Relaxed structures: Pm-3m YPd3(111) on P63/mmc WSe2(0001)

1 cell of YPd3(111) on 3 of WSe2(0001), with [1-10] along [1-100]; the film is strained by −1.0% and −1.0% in the plane and +0.9% along its normal. The learned potential PET-MAD placed the film on the substrate, for up to three pairs of terminations. DFT then relaxed up to 6 Å on each side of the interface, with the rest of the substrate held and the rest of the film rigid, and the same atoms of each slab alone.

The interface (15 Pd, 24 Se, 12 W and 5 Y atoms), relaxed in r2SCAN+rVV10:
56
Lattice="0 5.7146 0 -4.949 -2.8573 0 0 0 50.4" pbc="T T F"
Se -4.942 0.946 7.617
Se -1.643 0.946 7.617
Se -3.293 3.803 7.617
W -4.945 -0.959 9.28
W -3.296 1.898 9.28
W -1.646 4.755 9.28
Se -4.945 0.945 10.941
Se -1.646 0.945 10.941
Se -3.295 3.802 10.941
Se -1.65 -0.952 14.257
Se -3.299 1.905 14.257
Se 0 1.905 14.257
W -3.299 -1.905 15.923
W -1.65 0.952 15.923
W 0 3.81 15.923
Se -1.65 -0.952 17.589
Se -3.299 1.905 17.589
Se 0 1.905 17.589
Se -3.299 -1.905 20.798
Se -1.65 0.952 20.798
Se 0 3.81 20.798
W -1.65 -0.952 22.465
W -3.299 1.905 22.465
W 0 1.905 22.465
Se -3.299 -1.905 24.131
Se -1.65 0.952 24.131
Se 0 3.81 24.131
Se -1.657 -0.922 27.401
Se -3.336 1.937 27.401
Se -0.019 1.961 27.403
W -3.319 -1.867 29.055
W -1.673 0.992 29.051
W -0.021 3.852 29.098
Se -1.723 -0.884 30.756
Se -0.019 1.888 30.754
Se -3.273 1.976 30.757
Y -0.021 3.851 33.238
Pd -2.452 -0.424 33.27
Pd -0.038 1.028 33.27
Pd -2.508 2.387 33.271
Y -3.317 -1.855 35.635
Pd -0.828 -0.427 35.59
Pd -3.327 0.99 35.592
Pd -0.852 2.44 35.594
Pd -4.143 -0.426 37.975
Y -1.668 1.002 37.975
Pd -4.143 2.431 37.975
Pd -1.668 3.86 37.975
Y -0.021 3.862 40.324
Pd -2.502 -0.436 40.352
Pd -0.006 1.005 40.353
Pd -2.5 2.444 40.352
Pd -0.844 -0.423 42.643
Pd -3.322 1.007 42.643
Pd -0.843 2.435 42.644
Y -3.315 -1.85 42.79

The strained slab of Pm-3m YPd3(111) alone (15 Pd and 5 Y atoms), relaxed in r2SCAN+rVV10:
20
Lattice="0 5.7146 0 -4.949 -2.8573 0 0 0 23.04" pbc="T T F"
Y -0.028 3.861 6.747
Pd -2.493 -0.407 6.846
Pd -0.036 1.007 6.845
Pd -2.497 2.427 6.846
Pd -0.843 -0.432 9.149
Pd -3.34 1.009 9.149
Y -3.324 -1.847 9.163
Pd -0.846 2.447 9.15
Pd -4.148 -0.418 11.522
Y -1.674 1.011 11.522
Pd -4.148 2.439 11.522
Pd -1.674 3.868 11.522
Pd -2.508 -0.427 13.899
Pd -0.011 1.014 13.9
Pd -2.506 2.452 13.898
Y -0.026 3.87 13.87
Pd -0.85 -0.414 16.19
Pd -3.328 1.015 16.19
Pd -0.849 2.444 16.191
Y -3.321 -1.842 16.337
